Relaxed surfaces of Fe17Pt2 (I4/mmm)

Miller indices refer to the conventional cell with roughly a = 2.9 Å, c = 55.9 Å. A slab's termination, or an adsorbate's site, needn't be the most stable one. Unless it was free, the lattice is the bulk crystal's, which may come from another functional.

A (001) slab with Fe19 beyond the crystal's formula (70 Fe and 6 Pt atoms), relaxed in r2SCAN:
76
Lattice="4.0642 0 0 0 4.0642 0 0 0 68.2803" pbc="T T F"
Fe 0 0 7.121
Pt 2.032 2.032 7.16
Fe 2.032 0 8.638
Fe 0 2.032 8.638
Fe 0 0 10.058
Fe 2.032 2.032 10.113
Fe 2.032 0 11.516
Fe 0 2.032 11.516
Fe 0 0 12.936
Fe 2.032 2.032 12.952
Fe 2.032 0 14.368
Fe 0 2.032 14.368
Fe 0 0 15.798
Fe 2.032 2.032 15.795
Fe 2.032 0 17.223
Fe 0 2.032 17.223
Fe 0 0 18.653
Fe 2.032 2.032 18.652
Fe 2.032 0 20.084
Fe 0 2.032 20.084
Fe 0 0 21.515
Fe 2.032 2.032 21.515
Fe 2.032 0 22.945
Fe 0 2.032 22.945
Fe 0 0 24.377
Fe 2.032 2.032 24.377
Fe 2.032 0 25.801
Fe 0 2.032 25.801
Fe 0 0 27.233
Fe 2.032 2.032 27.233
Fe 2.032 0 28.664
Fe 0 2.032 28.664
Fe 0 0 30.087
Fe 2.032 2.032 30.087
Fe 2.032 0 31.532
Fe 0 2.032 31.532
Pt 0 0 33.106
Pt 2.032 2.032 33.106
Pt 2.032 0 35.175
Pt 0 2.032 35.175
Fe 0 0 36.749
Fe 2.032 2.032 36.749
Fe 2.032 0 38.193
Fe 0 2.032 38.194
Fe 0 0 39.617
Fe 2.032 2.032 39.617
Fe 2.032 0 41.048
Fe 0 2.032 41.048
Fe 0 0 42.479
Fe 2.032 2.032 42.479
Fe 2.032 0 43.904
Fe 0 2.032 43.903
Fe 0 0 45.335
Fe 2.032 2.032 45.335
Fe 2.032 0 46.766
Fe 0 2.032 46.765
Fe 0 0 48.197
Fe 2.032 2.032 48.197
Fe 2.032 0 49.627
Fe 0 2.032 49.628
Fe 0 0 51.057
Fe 2.032 2.032 51.057
Fe 2.032 0 52.482
Fe 0 2.032 52.485
Fe 0 0 53.912
Fe 2.032 2.032 53.912
Fe 2.032 0 55.344
Fe 0 2.032 55.328
Fe 0 0 56.764
Fe 2.032 2.032 56.764
Fe 2.032 0 58.222
Fe 0 2.032 58.167
Fe 0 0 59.641
Fe 2.032 2.032 59.641
Pt 0 2.032 61.12
Fe 2.032 0 61.159

A (001) slab with Fe15 beyond the crystal's formula (100 Fe and 10 Pt atoms, net moment 88 μB), relaxed in r2SCAN:
110
Lattice="4.0642 0 0 0 4.0642 0 0 0 93.1996" pbc="T T F"
Pt 2.032 0 7.034
Fe 0 2.032 6.993
Fe 0 0 8.513
Fe 2.032 2.032 8.513
Fe 0 2.032 9.934
Fe 2.032 0 9.99
Fe 0 0 11.393
Fe 2.032 2.032 11.393
Fe 2.032 0 12.829
Fe 0 2.032 12.812
Fe 0 0 14.243
Fe 2.032 2.032 14.243
Fe 2.032 0 15.67
Fe 0 2.032 15.672
Fe 0 0 17.097
Fe 2.032 2.032 17.097
Fe 2.032 0 18.524
Fe 0 2.032 18.526
Fe 0 0 19.955
Fe 2.032 2.032 19.955
Fe 2.032 0 21.385
Fe 0 2.032 21.385
Fe 0 0 22.814
Fe 2.032 2.032 22.814
Fe 2.032 0 24.238
Fe 0 2.032 24.237
Fe 0 0 25.667
Fe 2.032 2.032 25.667
Fe 2.032 0 27.096
Fe 0 2.032 27.096
Fe 0 0 28.517
Fe 2.032 2.032 28.517
Fe 2.032 0 29.958
Fe 0 2.032 29.958
Pt 0 0 31.53
Pt 2.032 2.032 31.53
Pt 2.032 0 33.596
Pt 0 2.032 33.596
Fe 0 0 35.169
Fe 2.032 2.032 35.169
Fe 2.032 0 36.611
Fe 0 2.032 36.611
Fe 0 0 38.032
Fe 2.032 2.032 38.032
Fe 2.032 0 39.461
Fe 0 2.032 39.461
Fe 0 0 40.89
Fe 2.032 2.032 40.89
Fe 2.032 0 42.313
Fe 0 2.032 42.313
Fe 0 0 43.742
Fe 2.032 2.032 43.742
Fe 2.032 0 45.171
Fe 0 2.032 45.171
Fe 0 0 46.6
Fe 2.032 2.032 46.6
Fe 2.032 0 48.029
Fe 0 2.032 48.029
Fe 0 0 49.458
Fe 2.032 2.032 49.458
Fe 2.032 0 50.887
Fe 0 2.032 50.887
Fe 0 0 52.309
Fe 2.032 2.032 52.309
Fe 2.032 0 53.739
Fe 0 2.032 53.739
Fe 0 0 55.168
Fe 2.032 2.032 55.168
Fe 2.032 0 56.589
Fe 0 2.032 56.589
Fe 0 0 58.031
Fe 2.032 2.032 58.031
Pt 2.032 0 59.604
Pt 0 2.032 59.604
Pt 0 0 61.669
Pt 2.032 2.032 61.669
Fe 2.032 0 63.242
Fe 0 2.032 63.241
Fe 0 0 64.683
Fe 2.032 2.032 64.683
Fe 2.032 0 66.104
Fe 0 2.032 66.104
Fe 0 0 67.533
Fe 2.032 2.032 67.533
Fe 2.032 0 68.962
Fe 0 2.032 68.963
Fe 0 0 70.385
Fe 2.032 2.032 70.385
Fe 2.032 0 71.814
Fe 0 2.032 71.815
Fe 0 0 73.245
Fe 2.032 2.032 73.245
Fe 2.032 0 74.675
Fe 0 2.032 74.673
Fe 0 0 76.102
Fe 2.032 2.032 76.102
Fe 2.032 0 77.53
Fe 0 2.032 77.527
Fe 0 0 78.956
Fe 2.032 2.032 78.956
Fe 2.032 0 80.371
Fe 0 2.032 80.387
Fe 0 0 81.806
Fe 2.032 2.032 81.806
Fe 2.032 0 83.21
Fe 0 2.032 83.266
Fe 0 0 84.686
Fe 2.032 2.032 84.686
Pt 2.032 0 86.166
Fe 0 2.032 86.207

A (001) slab (34 Fe and 4 Pt atoms), relaxed in r2SCAN:
38
Lattice="2.8738 0 0 0 2.8738 0 0 0 68.2803" pbc="T T F"
Pt 0 0 7.13
Fe 1.437 1.437 8.661
Fe 0 0 10.13
Fe 1.437 1.437 11.542
Fe 0 0 12.976
Fe 1.437 1.437 14.401
Fe 0 0 15.823
Fe 1.437 1.437 17.251
Fe 0 0 18.68
Fe 1.437 1.437 20.107
Fe 0 0 21.535
Fe 1.437 1.437 22.962
Fe 0 0 24.392
Fe 1.437 1.437 25.813
Fe 0 0 27.241
Fe 1.437 1.437 28.67
Fe 0 0 30.091
Fe 1.437 1.437 31.531
Pt 0 0 33.108
Pt 1.437 1.437 35.172
Fe 0 0 36.749
Fe 1.437 1.437 38.189
Fe 0 0 39.61
Fe 1.437 1.437 41.039
Fe 0 0 42.467
Fe 1.437 1.437 43.889
Fe 0 0 45.318
Fe 1.437 1.437 46.745
Fe 0 0 48.174
Fe 1.437 1.437 49.601
Fe 0 0 51.029
Fe 1.437 1.437 52.457
Fe 0 0 53.879
Fe 1.437 1.437 55.305
Fe 0 0 56.738
Fe 1.437 1.437 58.15
Fe 0 0 59.619
Pt 1.437 1.437 61.15

A (001) slab with Fe15Pt2 beyond the crystal's formula (49 Fe and 6 Pt atoms, net moment 41.9 μB), relaxed in r2SCAN:
55
Lattice="2.8738 0 0 0 2.8738 0 0 0 93.1996" pbc="T T F"
Pt 1.437 1.437 6.963
Fe 0 0 8.494
Fe 1.437 1.437 9.965
Fe 0 0 11.379
Fe 1.437 1.437 12.813
Fe 0 0 14.24
Fe 1.437 1.437 15.664
Fe 0 0 17.093
Fe 1.437 1.437 18.523
Fe 0 0 19.95
Fe 1.437 1.437 21.379
Fe 0 0 22.809
Fe 1.437 1.437 24.232
Fe 0 0 25.661
Fe 1.437 1.437 27.09
Fe 0 0 28.512
Fe 1.437 1.437 29.952
Pt 0 0 31.53
Pt 1.437 1.437 33.595
Fe 0 0 35.172
Fe 1.437 1.437 36.612
Fe 0 0 38.033
Fe 1.437 1.437 39.462
Fe 0 0 40.891
Fe 1.437 1.437 42.314
Fe 0 0 43.743
Fe 1.437 1.437 45.172
Fe 0 0 46.6
Fe 1.437 1.437 48.028
Fe 0 0 49.457
Fe 1.437 1.437 50.886
Fe 0 0 52.308
Fe 1.437 1.437 53.737
Fe 0 0 55.166
Fe 1.437 1.437 56.588
Fe 0 0 58.028
Pt 1.437 1.437 59.605
Pt 0 0 61.67
Fe 1.437 1.437 63.248
Fe 0 0 64.688
Fe 1.437 1.437 66.11
Fe 0 0 67.539
Fe 1.437 1.437 68.968
Fe 0 0 70.391
Fe 1.437 1.437 71.82
Fe 0 0 73.25
Fe 1.437 1.437 74.677
Fe 0 0 76.107
Fe 1.437 1.437 77.536
Fe 0 0 78.959
Fe 1.437 1.437 80.386
Fe 0 0 81.821
Fe 1.437 1.437 83.234
Fe 0 0 84.706
Pt 1.437 1.437 86.237

A (001) slab with Fe13Pt2 beyond the crystal's formula (47 Fe and 6 Pt atoms, net moment 36.5 μB), relaxed in r2SCAN:
53
Lattice="2.8738 0 0 0 2.8738 0 0 0 90.3172" pbc="T T F"
Pt 0 0 6.957
Fe 1.437 1.437 8.488
Fe 0 0 9.957
Fe 1.437 1.437 11.37
Fe 0 0 12.803
Fe 1.437 1.437 14.229
Fe 0 0 15.652
Fe 1.437 1.437 17.08
Fe 0 0 18.508
Fe 1.437 1.437 19.935
Fe 0 0 21.365
Fe 1.437 1.437 22.787
Fe 0 0 24.216
Fe 1.437 1.437 25.645
Fe 0 0 27.066
Fe 1.437 1.437 28.506
Pt 0 0 30.083
Pt 1.437 1.437 32.148
Fe 0 0 33.726
Fe 1.437 1.437 35.167
Fe 0 0 36.589
Fe 1.437 1.437 38.019
Fe 0 0 39.448
Fe 1.437 1.437 40.871
Fe 0 0 42.301
Fe 1.437 1.437 43.73
Fe 0 0 45.159
Fe 1.437 1.437 46.587
Fe 0 0 48.017
Fe 1.437 1.437 49.446
Fe 0 0 50.869
Fe 1.437 1.437 52.299
Fe 0 0 53.728
Fe 1.437 1.437 55.15
Fe 0 0 56.591
Pt 1.437 1.437 58.169
Pt 0 0 60.234
Fe 1.437 1.437 61.811
Fe 0 0 63.251
Fe 1.437 1.437 64.672
Fe 0 0 66.101
Fe 1.437 1.437 67.531
Fe 0 0 68.952
Fe 1.437 1.437 70.382
Fe 0 0 71.809
Fe 1.437 1.437 73.237
Fe 0 0 74.665
Fe 1.437 1.437 76.088
Fe 0 0 77.514
Fe 1.437 1.437 78.948
Fe 0 0 80.36
Fe 1.437 1.437 81.829
Pt 0 0 83.36
